Relaxed surfaces of BiFeO3 (P4mm)

Miller indices refer to the conventional cell with roughly a = 3.7 Å, c = 4.8 Å. A slab's termination, or an adsorbate's site, needn't be the most stable one. Unless it was free, the lattice is the bulk crystal's, which may come from another functional.

A (100) slab (8 Bi, 8 Fe and 24 O atoms), relaxed in r2SCAN+U with the first 8 atoms held:
40
Lattice="4.7884 7.4427 0 -4.7884 7.4427 0 0 0 21.9027" pbc="T T F"
Bi 0.023 3.721 9.704
O -3.412 5.582 9.704
O 1.376 5.582 9.704
Bi -4.765 7.443 9.704
Bi 0.023 7.443 9.704
O -3.412 9.303 9.704
O 1.376 9.303 9.704
Bi 0.023 11.164 9.704
O -3.365 5.784 5.921
O 1.424 5.782 5.922
Bi -0.162 7.055 6.285
Bi -0.164 14.503 6.285
Fe -2.765 5.449 7.685
Fe 2.025 5.449 7.688
O 1.64 3.625 7.811
O -3.48 7.512 7.81
O 1.307 7.511 7.811
O 1.643 11.067 7.809
O -0.901 5.843 7.851
O -0.901 13.288 7.85
O -0.893 1.441 8.018
O -0.891 8.89 8.025
Fe -2.653 9.304 7.98
Fe 2.134 9.303 7.979
O -0.892 5.164 11.386
Fe -2.654 5.582 11.428
Fe 2.135 5.582 11.428
O -0.891 12.608 11.385
O -0.9 2.121 11.557
O 1.308 3.79 11.597
O -3.148 7.345 11.596
O 1.642 7.346 11.597
O -0.901 9.564 11.557
O 1.307 11.233 11.598
Fe -2.764 9.17 11.72
Fe 2.025 9.17 11.721
Bi -0.163 3.335 13.122
Bi -0.164 10.776 13.122
O -3.363 9.505 13.485
O 1.424 9.504 13.486

A (100) slab with H2O added as an adsorbate (8 Bi, 8 Fe, 2 H and 25 O atoms), relaxed in r2SCAN+U with the first 16 atoms held:
43
Lattice="4.7884 7.4427 0 -4.7884 7.4427 0 0 0 21.9027" pbc="T T F"
O -3.365 5.784 5.919
O 1.424 5.782 5.92
Bi -0.162 7.055 6.283
Bi -0.164 14.503 6.283
Fe -2.765 5.449 7.683
Fe 2.025 5.449 7.686
O 1.64 3.625 7.809
O -0.901 5.843 7.849
O -3.48 7.512 7.808
O 1.307 7.511 7.809
O 1.643 11.067 7.807
O -0.901 13.288 7.848
O -0.893 1.441 8.016
O -0.891 8.89 8.023
Fe -2.653 9.304 7.978
Fe 2.134 9.303 7.977
O -3.397 5.569 9.535
O 1.309 5.573 9.526
Bi 0.044 3.707 9.622
Bi -4.756 7.437 9.737
Bi 0.011 7.509 9.681
Bi 0.025 11.215 9.71
O 1.413 9.25 9.83
O -3.347 9.309 9.827
O -0.883 12.832 11.037
O -0.875 5.11 11.345
Fe -2.634 5.553 11.302
Fe 2.116 5.593 11.27
O -0.909 2.12 11.561
O 1.355 3.828 11.594
O -3.088 7.312 11.573
O 1.605 7.306 11.636
O 1.287 11.281 11.57
Fe 2.025 9.14 11.741
Fe -2.741 9.168 11.73
O -0.897 9.615 11.684
Bi -0.2 3.418 13.043
Bi -0.1 10.781 13.261
O -3.462 9.475 13.47
O 1.495 9.536 13.521
H -2.225 9.231 14.377
H -0.911 8.353 14.659
O -1.286 9.234 14.774

A (100) slab with H2O added as an adsorbate (8 Bi, 8 Fe, 2 H and 25 O atoms), relaxed in r2SCAN+U with the first 16 atoms held:
43
Lattice="4.7884 7.4427 0 -4.7884 7.4427 0 0 0 21.9027" pbc="T T F"
O -3.365 5.784 5.919
O 1.424 5.782 5.92
Bi -0.162 7.055 6.283
Bi -0.164 14.503 6.283
Fe -2.765 5.449 7.683
Fe 2.025 5.449 7.686
O 1.64 3.625 7.809
O -0.901 5.843 7.849
O -3.48 7.512 7.808
O 1.307 7.511 7.809
O 1.643 11.067 7.807
O -0.901 13.288 7.848
O -0.893 1.441 8.016
O -0.891 8.89 8.023
Fe -2.653 9.304 7.978
Fe 2.134 9.303 7.977
Bi -0.11 11.138 9.398
O -3.5 5.451 9.555
O 1.416 5.502 9.558
Bi 0.012 0.047 9.7
Bi 0.033 3.811 9.682
Bi 0.131 7.436 9.78
O -3.395 9.272 9.811
O 1.384 9.557 9.828
O -0.885 5.425 11.05
O 2.179 7.442 10.959
Fe -2.707 5.501 11.313
Fe 2.298 5.598 11.376
O -0.937 9.508 11.386
O -0.784 12.379 11.363
O 1.309 3.898 11.556
O -3.188 7.263 11.595
Fe 2.19 9.254 11.622
O -0.745 2.162 11.702
Fe -2.769 9.088 11.685
O 1.638 11.244 12.092
Bi -0.147 10.548 13.029
Bi 0.041 3.442 13.171
O 1.174 8.862 13.178
H 1.396 7.292 13.305
O 1.679 6.297 13.371
O -3.191 9.588 13.484
H 2.385 6.298 14.026

A (100) slab with H2O added as an adsorbate (8 Bi, 8 Fe, 2 H and 25 O atoms), relaxed in r2SCAN+U with the first 16 atoms held:
43
Lattice="4.7884 7.4427 0 -4.7884 7.4427 0 0 0 21.9027" pbc="T T F"
O -3.365 5.784 5.919
O 1.424 5.782 5.92
Bi -0.162 7.055 6.283
Bi -0.164 14.503 6.283
Fe -2.765 5.449 7.683
Fe 2.025 5.449 7.686
O 1.64 3.625 7.809
O -0.901 5.843 7.849
O -3.48 7.512 7.808
O 1.307 7.511 7.809
O 1.643 11.067 7.807
O -0.901 13.288 7.848
O -0.893 1.441 8.016
O -0.891 8.89 8.023
Fe -2.653 9.304 7.978
Fe 2.134 9.303 7.977
Bi -0.067 11.079 9.364
O -3.497 5.462 9.549
O 1.422 5.556 9.58
Bi 0.029 3.76 9.665
Bi -4.757 7.481 9.713
Bi 0.099 7.355 9.833
O -3.387 9.222 9.787
O 1.431 9.515 9.831
O -0.836 5.43 11.051
Fe -2.661 5.528 11.285
O 1.315 3.752 11.435
O 1.78 7.432 11.398
O -0.843 12.471 11.358
Fe 2.165 5.575 11.49
O -0.881 9.605 11.464
O -0.842 2.197 11.627
O -3.16 7.28 11.565
Fe -2.72 9.118 11.667
Fe 2.107 9.329 11.688
O 1.557 11.312 12.032
Bi -0.349 11.004 12.952
Bi 0.125 3.476 13.186
O 1.774 5.261 13.424
H 0.734 8.369 13.482
O 1.172 9.227 13.452
O -3.143 9.571 13.457
H 1.708 6.033 13.995

A (100) slab with NH3 added as an adsorbate (8 Bi, 8 Fe, 3 H, 1 N and 24 O atoms), relaxed in r2SCAN+U with the first 16 atoms held:
44
Lattice="4.7884 7.4427 0 -4.7884 7.4427 0 0 0 21.9027" pbc="T T F"
O -3.365 5.784 5.919
O 1.424 5.782 5.92
Bi -0.162 7.055 6.283
Bi -0.164 14.503 6.283
Fe -2.765 5.449 7.683
Fe 2.025 5.449 7.686
O 1.64 3.625 7.809
O -0.901 5.843 7.849
O -3.48 7.512 7.808
O 1.307 7.511 7.809
O 1.643 11.067 7.807
O -0.901 13.288 7.848
O -0.893 1.441 8.016
O -0.891 8.89 8.023
Fe -2.653 9.304 7.978
Fe 2.134 9.303 7.977
O -3.399 5.569 9.539
O 1.317 5.592 9.533
Bi 0.054 3.71 9.64
Bi -4.744 7.453 9.732
Bi -0.007 7.511 9.657
Bi 0.013 11.229 9.733
O 1.429 9.222 9.832
O -3.321 9.303 9.829
O -0.886 12.843 11.034
O -0.879 5.114 11.329
Fe -2.638 5.55 11.309
Fe 2.115 5.601 11.28
O -0.857 2.117 11.506
O 1.362 3.836 11.59
O -3.063 7.311 11.593
O 1.273 11.274 11.569
O 1.623 7.301 11.719
Fe 2.088 9.117 11.704
Fe -2.732 9.176 11.749
O -0.864 9.577 11.712
Bi -0.197 3.395 13.048
Bi -0.022 10.672 13.303
O -3.455 9.482 13.478
O 1.723 9.607 13.51
H -0.591 7.9 13.94
H -1.98 8.717 14.386
N -0.96 8.658 14.504
H -0.723 8.48 15.472

A (100) slab with NH3 added as an adsorbate (8 Bi, 8 Fe, 3 H, 1 N and 24 O atoms), relaxed in r2SCAN+U with the first 16 atoms held:
44
Lattice="4.7884 7.4427 0 -4.7884 7.4427 0 0 0 21.9027" pbc="T T F"
O -3.365 5.784 5.919
O 1.424 5.782 5.92
Bi -0.162 7.055 6.283
Bi -0.164 14.503 6.283
Fe -2.765 5.449 7.683
Fe 2.025 5.449 7.686
O 1.64 3.625 7.809
O -0.901 5.843 7.849
O -3.48 7.512 7.808
O 1.307 7.511 7.809
O 1.643 11.067 7.807
O -0.901 13.288 7.848
O -0.893 1.441 8.016
O -0.891 8.89 8.023
Fe -2.653 9.304 7.978
Fe 2.134 9.303 7.977
Bi -0.101 11.13 9.401
O -3.496 5.469 9.541
O 1.417 5.496 9.561
Bi 0.018 0.041 9.708
Bi 0.04 3.806 9.657
Bi 0.119 7.404 9.797
O -3.385 9.272 9.818
O 1.392 9.544 9.833
O -0.868 5.444 11.029
O 2.025 7.409 11.094
Fe -2.687 5.525 11.287
O -0.785 12.406 11.291
Fe 2.277 5.555 11.406
O -0.916 9.535 11.442
O 1.275 3.864 11.577
O -3.198 7.274 11.589
O -0.8 2.093 11.69
Fe -2.741 9.096 11.693
Fe 2.115 9.245 11.661
O 1.634 11.29 12.053
Bi -0.133 10.651 13.056
Bi -0.025 3.341 13.158
O 1.188 9.03 13.298
N 2.203 6.233 13.536
H 1.641 7.101 13.543
O -3.235 9.529 13.494
H 3.163 6.543 13.668
H 1.968 5.687 14.358

A (100) slab with NH3 added as an adsorbate (8 Bi, 8 Fe, 3 H, 1 N and 24 O atoms), relaxed in r2SCAN+U with the first 16 atoms held:
44
Lattice="4.7884 7.4427 0 -4.7884 7.4427 0 0 0 21.9027" pbc="T T F"
O -3.365 5.784 5.919
O 1.424 5.782 5.92
Bi -0.162 7.055 6.283
Bi -0.164 14.503 6.283
Fe -2.765 5.449 7.683
Fe 2.025 5.449 7.686
O 1.64 3.625 7.809
O -0.901 5.843 7.849
O -3.48 7.512 7.808
O 1.307 7.511 7.809
O 1.643 11.067 7.807
O -0.901 13.288 7.848
O -0.893 1.441 8.016
O -0.891 8.89 8.023
Fe -2.653 9.304 7.978
Fe 2.134 9.303 7.977
Bi -0.043 11.083 9.362
O -3.492 5.468 9.556
O 1.422 5.554 9.59
Bi 0.018 0.072 9.724
Bi 0.03 3.747 9.668
Bi 0.098 7.351 9.831
O -3.366 9.214 9.79
O 1.413 9.489 9.81
O -0.834 5.406 11.104
Fe -2.661 5.545 11.29
O 1.305 3.729 11.436
O 1.757 7.43 11.396
O -0.825 2.135 11.496
Fe 2.13 5.566 11.531
O -0.863 9.572 11.489
O -0.879 12.485 11.459
O -3.161 7.291 11.606
Fe -2.717 9.13 11.687
Fe 2.131 9.308 11.651
O 1.539 11.29 11.951
Bi -0.306 10.965 12.951
Bi 0.089 3.468 13.191
N 1.491 5.391 13.521
O 1.322 9.293 13.483
O -3.09 9.649 13.485
H 0.981 8.411 13.664
H 1 6.227 13.818
H 2.183 5.207 14.243

A (100) slab with NH3 added as an adsorbate (8 Bi, 8 Fe, 3 H, 1 N and 24 O atoms), relaxed in r2SCAN+U with the first 16 atoms held:
44
Lattice="4.7884 7.4427 0 -4.7884 7.4427 0 0 0 21.9027" pbc="T T F"
O -3.365 5.784 5.919
O 1.424 5.782 5.92
Bi -0.162 7.055 6.283
Bi -0.164 14.503 6.283
Fe -2.765 5.449 7.683
Fe 2.025 5.449 7.686
O 1.64 3.625 7.809
O -0.901 5.843 7.849
O -3.48 7.512 7.808
O 1.307 7.511 7.809
O 1.643 11.067 7.807
O -0.901 13.288 7.848
O -0.893 1.441 8.016
O -0.891 8.89 8.023
Fe -2.653 9.304 7.978
Fe 2.134 9.303 7.977
Bi -0.054 11.086 9.354
O -3.494 5.464 9.556
O 1.422 5.553 9.587
Bi 0.019 0.076 9.729
Bi 0.026 3.745 9.66
Bi 0.096 7.346 9.827
O -3.365 9.217 9.788
O 1.408 9.494 9.81
O -0.836 5.408 11.093
Fe -2.663 5.545 11.287
O 1.299 3.731 11.428
O 1.762 7.425 11.39
O -0.825 2.13 11.476
Fe 2.132 5.561 11.526
O -0.867 9.574 11.492
O -0.877 12.473 11.45
O -3.16 7.294 11.599
Fe 2.132 9.307 11.641
Fe -2.721 9.135 11.689
O 1.558 11.297 11.977
Bi -0.295 10.96 12.955
Bi 0.076 3.474 13.176
N 1.476 5.383 13.52
O 1.304 9.264 13.465
O -3.11 9.652 13.483
H 0.936 8.383 13.58
H 0.976 6.215 13.817
H 2.152 5.193 14.254

A (100) slab (8 Bi, 8 Fe and 24 O atoms), relaxed in r2SCAN+U with the first 16 atoms held:
40
Lattice="4.7884 7.4427 0 -4.7884 7.4427 0 0 0 21.9027" pbc="T T F"
O -3.365 5.784 5.919
O 1.424 5.782 5.92
Bi -0.162 7.055 6.283
Bi -0.164 14.503 6.283
Fe -2.765 5.449 7.683
Fe 2.025 5.449 7.686
O 1.64 3.625 7.809
O -0.901 5.843 7.849
O -3.48 7.512 7.808
O 1.307 7.511 7.809
O 1.643 11.067 7.807
O -0.901 13.288 7.848
O -0.893 1.441 8.016
O -0.891 8.89 8.023
Fe -2.653 9.304 7.978
Fe 2.134 9.303 7.977
O -3.442 5.571 9.524
O 1.348 5.571 9.527
Bi 0.024 3.753 9.643
Bi 0.025 11.192 9.64
Bi 0.024 0.044 9.71
Bi 0.025 7.49 9.714
O -3.37 9.279 9.828
O 1.421 9.28 9.829
O -0.884 5.231 11.184
O -0.884 12.668 11.188
Fe -2.658 5.573 11.28
Fe 2.133 5.575 11.282
O -0.903 2.123 11.597
O 1.303 3.841 11.574
O -3.153 7.304 11.593
O 1.637 7.305 11.593
O -0.904 9.566 11.587
O 1.305 11.281 11.573
Fe -2.752 9.136 11.745
Fe 2.036 9.139 11.749
Bi -0.137 3.37 13.103
Bi -0.146 10.816 13.095
O -3.372 9.527 13.486
O 1.404 9.527 13.486

A (100) slab with CO added as an adsorbate (8 Bi, 1 C, 8 Fe and 25 O atoms, net moment 2 μB), relaxed in r2SCAN with the first 24 atoms held:
42
Lattice="4.7812 7.4276 0 -4.7812 7.4276 0 0 0 21.8876" pbc="T T F"
O -3.353 5.758 5.931
O 1.428 5.758 5.931
Bi -0.155 7.039 6.289
Bi -0.155 14.467 6.289
Fe -2.75 5.427 7.686
Fe 2.031 5.427 7.686
O 1.698 3.611 7.795
O -3.465 7.502 7.802
O 1.316 7.502 7.802
O 1.698 11.038 7.795
O -0.895 5.841 7.865
O -0.895 13.268 7.865
O -0.887 1.444 8.038
O -0.887 8.872 8.038
Fe -2.642 9.283 7.979
Fe 2.139 9.283 7.979
Bi 0.023 3.714 9.694
O -3.403 5.571 9.694
O 1.379 5.571 9.694
Bi -4.759 7.428 9.694
Bi 0.023 7.428 9.694
O -3.403 9.285 9.694
O 1.379 9.285 9.694
Bi 0.023 11.141 9.694
Fe -2.455 5.943 11.336
O -0.861 9.639 11.347
O -0.855 12.575 11.257
Fe 2.193 5.512 11.389
O -0.834 4.996 11.52
O 1.326 3.713 11.572
O 1.705 7.237 11.617
O -3.283 7.474 11.612
Fe -2.696 9.225 11.653
O 1.386 11.087 11.766
O -1.026 2.1 11.95
Fe 1.899 9.007 11.998
C -2.97 4.625 12.527
Bi -0.202 3.605 13.095
Bi -0.638 10.467 13.379
O 0.869 9.061 13.537
O -2.592 9.608 13.506
O -2.761 4.563 13.731

A (100) slab with CO added as an adsorbate (8 Bi, 1 C, 8 Fe and 25 O atoms, net moment 2 μB), relaxed in r2SCAN with the first 24 atoms held:
42
Lattice="4.7812 7.4276 0 -4.7812 7.4276 0 0 0 21.8876" pbc="T T F"
O -3.353 5.758 5.931
O 1.428 5.758 5.931
Bi -0.155 7.039 6.289
Bi -0.155 14.467 6.289
Fe -2.75 5.427 7.686
Fe 2.031 5.427 7.686
O 1.698 3.611 7.795
O -3.465 7.502 7.802
O 1.316 7.502 7.802
O 1.698 11.038 7.795
O -0.895 5.841 7.865
O -0.895 13.268 7.865
O -0.887 1.444 8.038
O -0.887 8.872 8.038
Fe -2.642 9.283 7.979
Fe 2.139 9.283 7.979
Bi 0.023 3.714 9.694
O -3.403 5.571 9.694
O 1.379 5.571 9.694
Bi -4.759 7.428 9.694
Bi 0.023 7.428 9.694
O -3.403 9.285 9.694
O 1.379 9.285 9.694
Bi 0.023 11.141 9.694
O -0.917 2.184 11.271
O -0.888 5.213 11.348
Fe -2.636 5.572 11.414
O 1.64 7.418 11.402
O -0.995 12.508 11.429
O 1.24 3.746 11.546
Fe 1.795 5.6 11.643
O -3.119 7.311 11.6
Fe 2.078 9.169 11.633
O -0.958 9.601 11.596
Fe -2.819 9.141 11.699
O 1.295 11.165 11.685
Bi -0.485 11.147 12.901
Bi -0.35 3.209 13.094
O 2.34 9.313 13.294
O 1.26 1.962 13.423
C 1.805 5.769 13.399
O 1.77 5.95 14.538

A (100) slab with CO added as an adsorbate (8 Bi, 1 C, 8 Fe and 25 O atoms), relaxed in r2SCAN with the first 24 atoms held:
42
Lattice="4.7812 7.4276 0 -4.7812 7.4276 0 0 0 21.8876" pbc="T T F"
O -3.353 5.758 5.931
O 1.428 5.758 5.931
Bi -0.155 7.039 6.289
Bi -0.155 14.467 6.289
Fe -2.75 5.427 7.686
Fe 2.031 5.427 7.686
O 1.698 3.611 7.795
O -3.465 7.502 7.802
O 1.316 7.502 7.802
O 1.698 11.038 7.795
O -0.895 5.841 7.865
O -0.895 13.268 7.865
O -0.887 1.444 8.038
O -0.887 8.872 8.038
Fe -2.642 9.283 7.979
Fe 2.139 9.283 7.979
Bi 0.023 3.714 9.694
O -3.403 5.571 9.694
O 1.379 5.571 9.694
Bi -4.759 7.428 9.694
Bi 0.023 7.428 9.694
O -3.403 9.285 9.694
O 1.379 9.285 9.694
Bi 0.023 11.141 9.694
O -0.885 5.167 11.333
O -0.89 12.58 11.35
Fe -2.641 5.566 11.409
Fe 2.136 5.566 11.409
O -0.893 2.116 11.549
O -0.89 9.558 11.487
O 1.314 3.784 11.579
O -3.094 7.323 11.6
O 1.713 7.325 11.595
O 1.317 11.216 11.594
Fe -2.738 9.14 11.68
Fe 2.023 9.148 11.705
Bi -0.127 3.301 13.122
Bi -0.185 10.753 13.089
O 1.376 9.447 13.452
O -3.277 9.489 13.452
C 3.89 8.047 14.396
O 3.876 6.92 14.455

A (100) slab with CO added as an adsorbate (8 Bi, 1 C, 8 Fe and 25 O atoms), relaxed in r2SCAN with the first 24 atoms held:
42
Lattice="4.7812 7.4276 0 -4.7812 7.4276 0 0 0 21.8876" pbc="T T F"
O -3.353 5.758 5.931
O 1.428 5.758 5.931
Bi -0.155 7.039 6.289
Bi -0.155 14.467 6.289
Fe -2.75 5.427 7.686
Fe 2.031 5.427 7.686
O 1.698 3.611 7.795
O -3.465 7.502 7.802
O 1.316 7.502 7.802
O 1.698 11.038 7.795
O -0.895 5.841 7.865
O -0.895 13.268 7.865
O -0.887 1.444 8.038
O -0.887 8.872 8.038
Fe -2.642 9.283 7.979
Fe 2.139 9.283 7.979
Bi 0.023 3.714 9.694
O -3.403 5.571 9.694
O 1.379 5.571 9.694
Bi -4.759 7.428 9.694
Bi 0.023 7.428 9.694
O -3.403 9.285 9.694
O 1.379 9.285 9.694
Bi 0.023 11.141 9.694
O 1.394 3.796 11.397
Fe 2.198 5.713 11.437
O -0.91 9.553 11.388
O -0.927 5.135 11.484
Fe -2.713 5.493 11.481
O -0.748 2.233 11.566
Fe -2.756 9.105 11.607
Fe 2.17 9.259 11.633
O -0.855 12.473 11.582
O -3.141 7.29 11.661
O 1.777 7.486 11.652
O 1.342 11.08 11.761
Bi 0.069 3.593 13.037
Bi -0.723 10.866 13.036
O -2.826 9.845 13.387
C 1.975 9.178 13.756
O 0.796 9.077 14.068
O 3.062 9.247 14.291
